Relaxed structures from a DFT study of a Si dangling bond (backed by two Si and one O) near the interface of HfO2/SiO2 on Si(001)

They can include metastable forms and reference structures, such as a clean host or a free molecule. Learned potentials proposed many of the starting structures, and made any amorphous part.

A reaction's end (H6Hf33O131Si122), relaxed in r2SCAN:
292
Lattice="10.8885 0 0 0 10.8885 0 1.0762 -0.3654 37.9438" pbc="T T T"
H 5.734 0.012 0.052
O 2.858 2.702 0.125
O 2.843 8.171 0.074
O 8.271 8.137 0.173
Si 4.022 3.839 0.285
Si 3.982 9.302 0.33
Si 9.438 9.267 0.262
Si 1.578 1.728 0.402
Si 1.867 6.925 0.427
Si 7.184 6.966 0.47
Si 7.559 1.85 0.559
Si 9.206 3.618 0.606
H 5.528 0.075 0.767
Si 2.791 0.022 1.572
Si 5.676 2.778 1.64
Si 0.163 8.105 1.572
Si 8.468 0.028 1.707
Si 2.99 5.402 1.744
Si 5.574 8.171 1.677
Si 8.283 5.394 1.798
Si 0.096 2.754 1.854
Si 4.242 1.36 2.946
Si 9.728 6.783 3.034
Si 1.499 9.508 2.978
Si 6.988 9.553 3.002
Si 1.536 4.121 3.101
Si 4.311 6.79 3.103
Si 9.77 1.285 3.191
Si 6.905 4.1 3.153
Si 5.6 0.01 4.359
Si 2.911 2.705 4.382
Si 8.329 2.698 4.433
Si 0.185 5.474 4.449
Si 2.886 8.175 4.37
Si 8.347 8.165 4.371
Si 5.614 5.461 4.522
Si 0.237 10.817 4.484
Si 1.584 1.346 5.791
Si 6.955 1.347 5.764
Si 4.229 4.067 5.795
Si 9.707 4.076 5.78
Si 1.546 6.835 5.777
Si 7.019 6.826 5.807
Si 4.259 9.529 5.751
Si 9.703 9.489 5.786
Si 8.335 -0.011 7.108
Si 5.617 2.716 7.13
Si 11.081 2.712 7.131
Si 2.887 5.458 7.129
Si 5.63 8.182 7.138
Si 2.931 -0.002 7.16
Si 8.365 5.44 7.161
Si 11.066 8.149 7.155
Si 9.692 1.348 8.476
Si 4.294 1.367 8.52
Si 1.54 4.103 8.49
Si 6.975 4.069 8.496
Si 4.267 6.797 8.493
Si 9.72 6.797 8.535
Si 1.544 9.513 8.498
Si 7.003 9.537 8.501
Si 11.034 -0.032 9.829
Si 2.935 2.773 9.836
Si 5.673 0.016 9.869
Si 8.326 2.697 9.853
Si 5.626 5.435 9.861
Si 11.076 5.433 9.884
Si 2.925 8.167 9.859
Si 8.346 8.168 9.878
Si 1.542 1.369 11.074
Si 9.663 4.074 11.198
Si 1.563 6.81 11.223
Si 6.968 6.805 11.225
Si 4.331 9.526 11.199
Si 7.007 1.349 11.29
Si 4.297 4.095 11.275
Si 9.685 9.527 11.27
Si 2.947 0.077 12.407
Si 11.043 2.647 12.436
Si 2.946 5.506 12.61
Si 8.32 5.452 12.581
Si 5.661 8.174 12.635
Si 11.091 8.166 12.585
Si 8.312 -0.047 12.702
Si 5.659 2.721 12.663
Si 1.512 4.031 13.716
Si 1.65 9.6 13.757
Si 4.262 1.302 13.936
Si 9.77 1.316 13.934
Si 9.716 6.807 13.939
Si 6.996 4.111 14.038
Si 4.236 6.91 14.054
Si 6.985 9.474 14.162
Si 2.61 2.511 15.073
Si 10.924 5.175 15.079
Si 0.544 0.18 15.177
Si 8.715 2.96 15.196
Si 3.263 8.765 15.23
Si 5.078 10.393 15.248
Si 5.834 5.76 15.319
Si 8.227 7.839 15.469
O 1.553 1.387 15.624
O 9.83 4.077 15.688
O 7.045 6.758 15.777
H 0.829 5.803 16.158
O 3.049 3.333 16.407
O 8.17 2.181 16.527
H 5.351 -0.061 16.649
O 11.187 10.246 16.58
O 5.093 5.412 16.729
O 2.478 8.648 16.7
O 8.899 8.097 16.956
Si 1.274 9.36 17.549
O 6.472 3.562 17.891
Si 7.852 2.724 18.018
Si 2.585 3.383 17.957
O 10.02 5.914 17.99
O 1.061 3.977 18.079
Si 5.304 4.654 18.131
Si 9.777 7.504 18.198
O 11.215 8.243 18.237
O 9.219 3.474 18.512
O 2.678 1.895 18.561
O 3.82 4.209 18.645
Si 10.496 4.499 18.648
O 1.956 10.259 18.71
O 7.433 1.517 18.983
O 5.94 5.581 19.299
Si 2.069 0.767 19.527
O 8.998 7.745 19.632
O 0.572 1.297 19.896
O 6.671 10.082 19.991
O 10.727 4.757 20.218
Si 7.535 0.557 20.263
O 9.134 0.274 20.435
Si 6.392 5.201 20.81
O 2.938 0.597 20.876
Si 10.393 1.05 21.057
O 7.837 4.546 21.081
Si 9.204 8.004 21.224
Hf 6.005 8.813 21.322
O 5.293 4.167 21.445
O 6.39 6.675 21.512
O 10.377 8.966 21.579
O 7.088 1.22 21.658
O 3.262 5.772 21.667
Hf 9.725 4.48 21.828
O 10.035 2.433 21.902
O 4.152 8.247 21.881
O 9.332 6.595 22.082
O 7.867 8.585 22.059
O 2.859 3.157 22.172
Si 3.897 4.38 22.197
O 1.555 7.708 22.155
O 11.043 0.294 22.339
Si 3.021 7.199 22.372
O 5.395 10.295 22.582
Hf 3.159 1.048 22.788
O 11.3 4.827 23.145
Hf 0.699 9.248 23.122
Hf 7.592 6.653 23.334
O 2.59 9.971 23.29
Hf 6.587 0.863 23.544
O 4.912 1.974 23.588
O 1.599 1.824 23.734
O 6.479 5.025 23.821
O 3.848 4.616 23.854
Hf 10.443 1.554 23.96
O 8.418 1.997 24.011
O 8.869 4.881 23.952
O 3.355 7.224 24.047
O 5.888 7.633 24.037
Hf 4.444 9.21 24.13
Hf 1.854 3.841 24.173
Hf 10.44 6.049 24.731
O 11.47 7.846 24.662
O 10.645 10.616 24.737
O 8.739 7.47 24.787
O 6.231 10.16 24.897
Hf 7.512 3.623 25.012
Hf 5.049 5.94 24.984
O 3.728 0.349 25.06
O 11.011 3.086 25.26
O 1.39 5.496 25.464
O 6.591 1.687 25.551
Hf 4.552 2.215 25.723
O 2.727 3.025 25.901
O 5.597 4.027 25.933
Hf 2.165 7.332 26.009
O 3.727 8.786 26.033
O 6.709 6.29 26.323
O 3.769 6.04 26.507
O 8.614 9.786 26.524
O 9.802 6.013 26.606
Hf 6.831 -0.228 26.76
Hf 8.311 7.602 26.783
Hf 10.534 10.434 26.79
O 1.469 0.789 26.851
O 8.008 3.776 26.904
O 1.295 9.136 26.87
Hf 3.034 10.488 26.907
O 9.938 1.466 27.035
Hf 0.954 2.73 27.158
O 4.703 0.906 27.355
O 6.507 8.834 27.561
Hf 6.522 4.934 27.892
O 9.988 7.964 28.018
O 1.953 6.918 28.069
O 7.279 1.148 28.195
O 10.405 3.93 28.196
O 2.255 3.814 28.319
Hf 8.89 2.514 28.372
O 4.917 3.686 28.46
Hf 3.393 5.494 28.492
O 8.038 6.189 28.545
Hf 9.972 5.873 28.748
O 5.238 6.41 28.847
O 2.792 9.73 28.869
O 10.637 10.35 28.876
Hf 0.85 8.529 28.977
Hf 5.612 1.897 29.207
O 0.95 1.885 29.345
O 7.313 3.487 29.401
Hf 5.78 8.348 29.392
O 5.421 10.498 29.666
O 3.743 1.52 29.899
O 11.084 6.958 30.114
Hf 2.379 2.991 30.195
O 9.303 1.906 30.266
O 2.925 5.142 30.382
O 7.397 8.222 30.369
Hf 3.616 10.377 30.527
Hf 10.92 0.511 30.581
O 9.556 4.696 30.718
O 4.422 8.485 30.903
O 0.948 9.378 30.886
O 5.864 2.524 31.238
Hf 7.948 3.264 31.388
O 1.964 0.866 31.605
O 1.072 3.711 31.638
Si 10.596 4.533 31.934
Si 7.728 8.422 31.938
O 3.516 3.397 32.07
O 7.091 4.949 32.062
Hf 11.179 7.894 32.143
O 9.188 7.858 32.2
O 9.897 0.107 32.264
O 2.412 7.238 32.292
O 7.479 9.968 32.313
Si 4.846 2.615 32.515
Hf 2.531 5.202 32.456
O 7.824 1.722 32.608
O 11.258 5.836 32.61
O 3.23 9.848 32.716
O 6.516 7.608 32.755
Si 8.427 0.266 32.914
O 4.274 1.131 32.882
O 4.744 5.959 32.933
Si 2.761 0.488 32.997
O 9.773 3.621 33.032
Hf 4.082 7.966 32.96
Si 6.395 5.953 33.083
O 5.452 3.327 33.851
O 11.199 8.76 33.927
O 1.93 0.79 34.311
O 2.472 5.226 34.415
O 8.291 0.102 34.537
O 7.211 5.851 34.492
Si 10.001 3.473 34.694
O 3.505 7.616 34.873
O 11.52 2.907 35.041
O 8.781 2.573 35.199
O 9.681 4.951 35.247
O 9.278 7.486 35.239
O 3.495 2.542 35.322
Si 1.959 1.973 35.432
Si 5.122 2.809 35.381
Si 10.771 8.168 35.359
Si 7.843 1.288 35.538
O 6.228 1.601 35.537
Si 8.51 6.076 35.456
Si 2.474 6.459 35.457
O 11.865 7.029 35.704
H 4.944 8.784 36.128
O 5.421 3.819 36.629
O 10.813 9.23 36.616
O 5.499 9.311 36.724
O 1.839 1.291 36.896
O 2.81 5.823 36.919
O 8.275 0.864 37.023
O 7.886 5.97 36.951
H 10.766 3.673 37.217

A reaction's end (H6Hf33O131Si122), relaxed in r2SCAN:
292
Lattice="10.8885 0 0 0 10.8885 0 1.0762 -0.3654 37.9438" pbc="T T T"
O 2.851 2.721 0.136
O 8.305 8.112 0.188
Si 9.457 9.26 0.25
Si 4.029 3.848 0.273
Si 1.581 1.733 0.406
Si 1.981 7.029 0.364
Si 4.076 9.364 0.429
Si 7.192 6.966 0.48
Si 7.511 1.798 0.562
Si 9.179 3.579 0.597
Si 0.232 8.14 1.536
Si 2.81 0.05 1.605
Si 5.67 2.776 1.643
Si 8.483 0.015 1.703
Si 3.022 5.455 1.708
Si 5.629 8.187 1.736
Si 0.096 2.763 1.848
Si 8.299 5.382 1.786
Si 4.266 1.372 2.966
Si 9.775 6.79 2.99
Si 1.519 9.523 2.992
Si 7.029 9.572 3.037
Si 1.557 4.154 3.064
Si 4.332 6.798 3.119
Si 9.778 1.291 3.186
Si 6.92 4.1 3.15
Si 5.623 0.023 4.377
Si 2.923 2.733 4.369
Si 8.343 2.703 4.433
Si 0.208 5.486 4.433
Si 2.905 8.185 4.38
Si 8.395 8.163 4.362
Si 5.638 5.464 4.526
Si 0.25 10.833 4.488
Si 1.601 1.368 5.784
Si 6.974 1.36 5.777
Si 4.244 4.077 5.795
Si 9.727 4.087 5.77
Si 1.56 6.841 5.778
Si 7.051 6.833 5.799
Si 4.279 9.538 5.758
Si 9.727 9.494 5.79
Si 8.355 -0.007 7.11
Si 0.208 2.724 7.128
Si 5.63 2.727 7.134
Si 2.903 5.467 7.131
Si 5.655 8.187 7.134
Si 2.945 0.014 7.156
Si 8.386 5.446 7.159
Si 11.087 8.156 7.16
Si 4.309 1.376 8.522
Si 9.71 1.357 8.474
Si 1.555 4.111 8.491
Si 6.993 4.08 8.496
Si 4.287 6.805 8.491
Si 9.737 6.804 8.536
Si 1.563 9.525 8.497
Si 7.021 9.543 8.503
Si 11.05 -0.024 9.83
Si 2.949 2.781 9.837
Si 5.687 0.022 9.869
Si 8.341 2.704 9.852
Si 5.643 5.443 9.862
Si 11.091 5.44 9.886
Si 2.944 8.177 9.857
Si 8.361 8.174 9.879
Si 1.556 1.377 11.076
Si 9.677 4.081 11.198
Si 1.579 6.817 11.22
Si 6.983 6.813 11.227
Si 4.347 9.533 11.201
Si 7.021 1.356 11.29
Si 4.311 4.102 11.275
Si 9.7 9.533 11.27
Si 2.961 0.083 12.408
Si 11.055 2.653 12.436
Si 2.959 5.512 12.609
Si 8.333 5.458 12.582
Si 5.674 8.179 12.637
Si 11.104 8.171 12.584
Si 8.323 -0.041 12.701
Si 5.672 2.726 12.663
Si 1.523 4.038 13.716
Si 1.663 9.605 13.755
Si 4.273 1.309 13.939
Si 9.78 1.322 13.933
Si 9.728 6.813 13.94
Si 7.006 4.117 14.038
Si 4.247 6.916 14.055
Si 6.996 9.48 14.163
Si 2.618 2.516 15.074
Si 10.934 5.18 15.081
Si 0.552 0.182 15.174
Si 8.724 2.964 15.196
Si 3.272 8.77 15.232
Si 5.842 5.763 15.321
Si 5.088 10.398 15.251
Si 8.236 7.844 15.47
O 1.562 1.389 15.62
O 9.84 4.081 15.685
O 7.054 6.762 15.772
H 0.839 5.807 16.161
O 3.048 3.338 16.409
O 8.174 2.184 16.523
O 11.191 10.245 16.574
H 5.363 -0.056 16.651
O 5.1 5.414 16.729
O 2.482 8.649 16.697
O 8.905 8.1 16.956
Si 1.277 9.361 17.548
O 6.469 3.557 17.886
Si 7.851 2.722 18.017
Si 2.583 3.386 17.96
O 10.023 5.915 17.988
O 1.059 3.98 18.081
Si 5.306 4.653 18.131
Si 9.779 7.505 18.2
O 11.218 8.245 18.235
O 9.216 3.476 18.507
O 2.676 1.898 18.561
O 3.819 4.213 18.643
Si 10.493 4.5 18.651
O 1.958 10.263 18.704
O 7.434 1.511 18.976
O 5.942 5.576 19.3
Si 2.067 0.769 19.528
O 8.996 7.742 19.63
O 0.568 1.295 19.892
O 6.669 10.077 19.984
O 10.719 4.757 20.221
Si 7.532 0.552 20.259
O 9.131 0.27 20.431
Si 6.386 5.195 20.814
O 2.935 0.594 20.874
Si 10.39 1.046 21.056
O 7.83 4.538 21.082
Si 9.196 7.999 21.225
Hf 5.999 8.81 21.318
O 5.284 4.162 21.445
O 6.384 6.67 21.513
O 10.369 8.962 21.576
O 7.082 1.217 21.651
O 3.254 5.764 21.664
Hf 9.717 4.476 21.834
O 10.03 2.429 21.9
O 4.146 8.239 21.878
O 9.321 6.591 22.081
O 1.549 7.704 22.148
O 7.859 8.582 22.057
O 2.848 3.152 22.171
Si 3.887 4.373 22.198
O 11.041 0.29 22.335
Si 3.013 7.192 22.369
O 5.39 10.289 22.575
Hf 3.146 1.043 22.791
O 11.291 4.824 23.148
Hf 0.69 9.24 23.121
Hf 7.583 6.649 23.338
O 2.581 9.963 23.285
Hf 6.577 0.861 23.538
O 4.901 1.97 23.58
O 1.588 1.82 23.737
O 6.471 5.02 23.824
O 3.839 4.609 23.855
Hf 10.432 1.55 23.96
O 8.407 1.995 24.008
O 8.859 4.874 23.952
O 3.347 7.215 24.043
O 5.88 7.627 24.041
Hf 4.436 9.204 24.125
Hf 1.842 3.836 24.178
Hf 10.427 6.039 24.741
O 11.458 7.834 24.655
O 10.627 10.609 24.728
O 8.727 7.459 24.797
O 6.223 10.157 24.887
Hf 7.499 3.617 25.017
Hf 5.04 5.933 24.988
O 3.718 0.344 25.05
O 10.997 3.083 25.26
O 6.578 1.683 25.545
O 1.379 5.488 25.468
Hf 4.539 2.212 25.716
O 2.714 3.019 25.903
O 5.583 4.02 25.934
Hf 2.157 7.326 26.005
O 3.713 8.782 26.021
O 6.697 6.281 26.335
O 3.763 6.035 26.508
O 8.6 9.768 26.53
O 9.786 6 26.615
Hf 6.818 -0.239 26.755
O 1.454 0.783 26.847
Hf 8.297 7.59 26.795
Hf 10.52 10.43 26.783
O 7.988 3.769 26.911
O 1.278 9.129 26.858
Hf 3.021 10.482 26.899
O 9.915 1.46 27.023
Hf 0.94 2.724 27.165
O 4.681 0.907 27.348
O 6.466 8.835 27.555
Hf 6.507 4.931 27.91
O 9.974 7.945 28.026
O 1.948 6.913 28.056
O 7.257 1.139 28.189
O 10.382 3.921 28.205
O 2.235 3.81 28.321
Hf 8.867 2.503 28.366
O 4.9 3.691 28.473
Hf 3.385 5.486 28.496
O 8.027 6.176 28.564
Hf 9.964 5.864 28.762
O 5.226 6.419 28.865
O 2.8 9.697 28.851
O 10.62 10.342 28.86
Hf 0.843 8.518 28.962
Hf 5.582 1.874 29.206
O 0.919 1.882 29.33
O 7.296 3.471 29.408
Hf 5.764 8.371 29.405
O 5.391 10.513 29.661
O 3.707 1.515 29.897
O 11.107 6.943 30.106
Hf 2.347 2.992 30.207
O 9.274 1.876 30.264
O 7.447 8.327 30.287
O 2.896 5.142 30.377
Hf 3.573 10.37 30.527
Hf 10.895 0.506 30.563
O 9.535 4.678 30.748
O 0.958 9.394 30.853
O 4.455 8.528 30.96
O 5.857 2.457 31.241
Hf 7.935 3.224 31.387
O 1.898 0.924 31.597
O 1.06 3.718 31.655
Si 7.782 8.392 31.864
O 3.527 3.418 32.048
Si 10.584 4.532 31.963
O 7.04 4.86 32.088
O 9.246 7.857 32.116
Hf 11.246 7.897 32.133
O 9.894 0.079 32.276
O 2.416 7.251 32.291
O 7.48 9.904 32.382
Si 4.819 2.586 32.499
Hf 2.538 5.24 32.457
O 7.824 1.687 32.632
O 11.244 5.842 32.623
O 6.6 7.518 32.616
O 3.076 9.845 32.654
Si 8.431 0.234 32.926
O 4.212 1.111 32.862
Si 2.687 0.489 32.976
O 4.731 6.002 32.98
O 9.764 3.61 33.065
Si 6.382 5.932 33.064
Hf 4.108 8.038 33.05
O 5.428 3.286 33.844
O 11.181 8.726 33.938
H 6.271 9.701 34.064
O 1.885 0.794 34.311
O 5.405 9.347 34.332
O 2.413 5.175 34.423
O 7.166 5.847 34.496
O 8.224 0.055 34.556
Si 9.97 3.454 34.722
O 3.339 7.61 34.854
O 11.487 2.897 35.084
O 8.777 2.511 35.24
O 9.215 7.483 35.231
O 3.469 2.529 35.334
O 9.609 4.92 35.286
H 5.338 9.363 35.297
Si 1.932 1.963 35.44
Si 5.093 2.787 35.37
Si 2.383 6.426 35.442
Si 10.726 8.129 35.354
O 6.181 1.554 35.53
Si 8.457 6.068 35.463
Si 7.8 1.254 35.56
O 11.756 6.94 35.729
O 5.427 3.795 36.612
O 10.792 9.213 36.599
O 1.841 1.269 36.905
O 2.811 5.866 36.914
O 7.835 6.002 36.965
O 8.151 0.788 37.057
H 5.793 9.571 37.142
H 10.739 3.637 37.212
O 4.084 7.865 37.87

A reaction's end (H6Hf33O131Si122), relaxed in r2SCAN:
292
Lattice="10.8885 0 0 0 10.8885 0 1.0762 -0.3654 37.9438" pbc="T T T"
O 2.863 2.731 0.129
O 8.32 8.106 0.191
Si 4.043 3.855 0.275
Si 9.467 9.258 0.253
Si 1.594 1.743 0.401
Si 2.023 7.04 0.361
Si 4.135 9.365 0.41
Si 7.507 1.785 0.549
Si 7.199 6.967 0.488
Si 9.182 3.567 0.584
Si 0.257 8.142 1.524
Si 2.827 0.04 1.578
Si 5.678 2.771 1.642
Si 8.486 0.01 1.701
Si 3.035 5.455 1.714
Si 0.102 2.76 1.843
Si 8.31 5.374 1.778
Si 5.642 8.176 1.761
Si 4.269 1.361 2.956
Si 9.794 6.783 2.978
Si 1.54 9.526 2.983
Si 7.044 9.562 3.046
Si 6.934 4.092 3.148
Si 1.565 4.15 3.062
Si 4.347 6.787 3.133
Si 9.787 1.286 3.182
Si 5.633 0.02 4.373
Si 2.934 2.726 4.363
Si 8.354 2.696 4.433
Si 0.219 5.483 4.431
Si 2.916 8.182 4.378
Si 8.418 8.156 4.36
Si 5.652 5.45 4.532
Si 0.262 10.826 4.48
Si 1.611 1.363 5.778
Si 6.984 1.354 5.775
Si 4.255 4.066 5.796
Si 9.739 4.083 5.767
Si 1.572 6.839 5.776
Si 7.066 6.827 5.795
Si 4.29 9.535 5.756
Si 9.743 9.488 5.789
Si 8.366 -0.013 7.106
Si 0.219 2.72 7.125
Si 5.64 2.719 7.135
Si 2.914 5.462 7.128
Si 5.668 8.182 7.13
Si 2.955 0.01 7.153
Si 8.398 5.441 7.158
Si 0.211 8.151 7.161
Si 4.318 1.37 8.521
Si 9.721 1.352 8.47
Si 1.566 4.107 8.488
Si 7.003 4.074 8.494
Si 4.299 6.8 8.487
Si 9.748 6.799 8.534
Si 1.575 9.521 8.496
Si 7.032 9.538 8.5
Si 11.06 -0.029 9.828
Si 8.351 2.698 9.849
Si 2.959 2.776 9.835
Si 5.697 0.016 9.867
Si 5.652 5.438 9.86
Si 11.102 5.434 9.883
Si 2.956 8.171 9.854
Si 8.371 8.169 9.877
Si 1.565 1.373 11.075
Si 9.686 4.076 11.196
Si 1.589 6.813 11.218
Si 6.992 6.808 11.225
Si 4.357 9.528 11.199
Si 7.03 1.351 11.287
Si 4.321 4.097 11.273
Si 9.71 9.529 11.268
Si 2.97 0.078 12.406
Si 11.064 2.648 12.435
Si 2.968 5.507 12.607
Si 8.342 5.453 12.579
Si 5.683 8.175 12.634
Si 11.114 8.166 12.582
Si 8.333 -0.046 12.699
Si 5.681 2.721 12.661
Si 1.531 4.034 13.714
Si 1.671 9.601 13.753
Si 4.282 1.305 13.938
Si 9.788 1.318 13.932
Si 9.736 6.808 13.938
Si 7.015 4.113 14.036
Si 4.255 6.913 14.052
Si 7.004 9.476 14.16
Si 2.625 2.512 15.072
Si 10.942 5.176 15.08
Si 0.56 0.178 15.172
Si 8.731 2.961 15.195
Si 3.28 8.767 15.231
Si 5.096 10.394 15.249
Si 5.85 5.761 15.317
Si 8.243 7.84 15.466
O 1.571 1.384 15.619
O 9.848 4.076 15.687
O 7.062 6.758 15.773
H 0.846 5.802 16.161
O 3.053 3.333 16.409
O 8.18 2.183 16.524
H 5.372 -0.061 16.649
O 11.198 10.242 16.573
O 5.103 5.412 16.724
O 2.49 8.647 16.698
O 8.911 8.101 16.953
Si 1.284 9.358 17.546
O 6.473 3.558 17.885
Si 7.855 2.722 18.015
Si 2.587 3.384 17.958
O 10.025 5.915 17.987
O 1.063 3.979 18.081
Si 5.308 4.653 18.126
Si 9.784 7.505 18.197
O 11.224 8.243 18.235
O 9.219 3.475 18.51
O 2.677 1.898 18.565
O 3.822 4.212 18.641
Si 10.497 4.5 18.648
O 1.962 10.261 18.705
O 7.435 1.514 18.978
O 5.942 5.578 19.296
Si 2.066 0.767 19.528
O 9 7.745 19.628
O 0.566 1.291 19.891
O 6.663 10.081 19.987
O 10.721 4.758 20.219
Si 7.529 0.555 20.26
O 9.126 0.27 20.435
Si 6.382 5.198 20.81
O 2.931 0.595 20.877
Si 10.387 1.046 21.055
O 7.827 4.542 21.083
Si 9.195 8.002 21.222
Hf 5.994 8.812 21.318
O 5.28 4.166 21.441
O 6.378 6.672 21.51
O 10.365 8.966 21.581
O 7.078 1.219 21.654
O 3.25 5.77 21.664
Hf 9.715 4.478 21.828
O 10.027 2.431 21.898
O 4.141 8.244 21.879
O 9.32 6.593 22.079
O 7.856 8.582 22.053
O 2.845 3.156 22.171
Si 3.885 4.378 22.195
O 1.544 7.707 22.152
O 11.038 0.293 22.337
Si 3.009 7.197 22.37
O 5.387 10.291 22.579
Hf 3.144 1.047 22.79
O 11.288 4.827 23.146
Hf 0.687 9.246 23.123
Hf 7.579 6.65 23.332
O 2.578 9.968 23.288
Hf 6.574 0.862 23.54
O 4.899 1.972 23.584
O 1.585 1.825 23.735
O 6.466 5.023 23.821
O 3.835 4.614 23.853
Hf 10.43 1.553 23.957
O 8.404 1.997 24.008
O 8.855 4.878 23.951
O 3.342 7.222 24.045
O 5.875 7.631 24.036
Hf 4.432 9.208 24.127
Hf 1.84 3.841 24.174
Hf 10.424 6.045 24.734
O 11.456 7.841 24.659
O 10.628 10.615 24.733
O 8.724 7.466 24.788
O 6.215 10.16 24.895
Hf 7.499 3.621 25.013
Hf 5.036 5.939 24.984
O 3.711 0.35 25.056
O 10.993 3.086 25.258
O 6.576 1.685 25.548
O 1.374 5.493 25.467
Hf 4.537 2.214 25.72
O 2.711 3.023 25.899
O 5.582 4.026 25.931
Hf 2.15 7.33 26.008
O 3.71 8.786 26.03
O 6.693 6.288 26.325
O 3.754 6.037 26.506
O 8.597 9.782 26.523
O 9.784 6.008 26.608
Hf 6.813 -0.231 26.759
O 1.449 0.788 26.848
Hf 8.292 7.6 26.784
Hf 10.516 10.433 26.788
O 7.99 3.771 26.906
O 1.275 9.133 26.866
Hf 3.014 10.488 26.903
O 9.917 1.465 27.033
Hf 0.932 2.728 27.156
O 4.684 0.904 27.351
O 6.487 8.832 27.559
Hf 6.503 4.93 27.893
O 9.968 7.958 28.017
O 1.937 6.916 28.067
O 7.259 1.146 28.193
O 10.383 3.927 28.202
O 2.235 3.804 28.316
Hf 8.87 2.508 28.377
O 4.898 3.684 28.456
Hf 3.373 5.485 28.49
O 8.018 6.186 28.549
Hf 9.95 5.868 28.749
O 5.216 6.405 28.848
O 2.768 9.733 28.864
O 10.615 10.346 28.872
Hf 0.83 8.525 28.974
Hf 5.589 1.891 29.204
O 0.917 1.881 29.345
O 7.293 3.485 29.403
Hf 5.754 8.346 29.39
O 5.398 10.503 29.662
O 3.719 1.523 29.895
O 11.062 6.953 30.111
Hf 2.348 2.987 30.198
O 9.271 1.894 30.272
O 2.89 5.13 30.374
O 7.371 8.221 30.366
Hf 3.591 10.378 30.523
Hf 10.895 0.503 30.58
O 9.532 4.678 30.74
O 4.394 8.491 30.892
O 0.923 9.377 30.881
O 5.848 2.511 31.237
Hf 7.923 3.261 31.392
O 1.94 0.87 31.601
O 1.048 3.702 31.655
Si 7.703 8.419 31.936
Si 10.571 4.52 31.959
O 3.499 3.399 32.059
O 7.066 4.943 32.069
Hf 11.16 7.884 32.136
O 9.166 7.861 32.196
O 9.877 0.103 32.27
O 2.389 7.231 32.258
O 7.455 9.969 32.307
Si 4.824 2.615 32.508
Hf 2.512 5.204 32.454
O 7.809 1.725 32.633
O 11.23 5.832 32.619
O 3.198 9.854 32.711
O 6.494 7.604 32.753
Si 8.405 0.261 32.913
O 4.25 1.135 32.885
O 4.714 5.957 32.928
Si 2.736 0.495 32.995
Hf 4.051 7.971 32.962
O 9.749 3.613 33.067
Si 6.364 5.951 33.085
O 5.431 3.34 33.837
O 11.188 8.729 33.93
O 1.903 0.823 34.303
O 2.42 5.191 34.417
O 8.267 0.082 34.539
O 7.168 5.845 34.502
Si 9.977 3.465 34.727
O 3.412 7.592 34.806
O 11.504 2.927 35.061
O 9.242 7.479 35.237
O 8.803 2.519 35.28
O 3.483 2.561 35.324
O 9.618 4.933 35.282
Si 1.947 1.997 35.433
Si 5.108 2.82 35.365
Si 2.427 6.444 35.435
Si 10.743 8.142 35.357
Si 7.807 1.263 35.538
O 6.201 1.599 35.497
Si 8.462 6.077 35.47
O 11.812 6.984 35.725
H 3.12 9.527 36.18
H 2.562 10.003 36.296
O 5.438 3.816 36.616
O 10.789 9.225 36.6
O 1.835 1.324 36.904
O 2.86 5.885 36.901
O 8.1 0.755 37.048
O 7.845 6.003 36.971
O 5.929 9.552 36.989
H 6.682 10.149 37.093
H 10.748 3.627 37.203
O 4.152 7.855 37.881
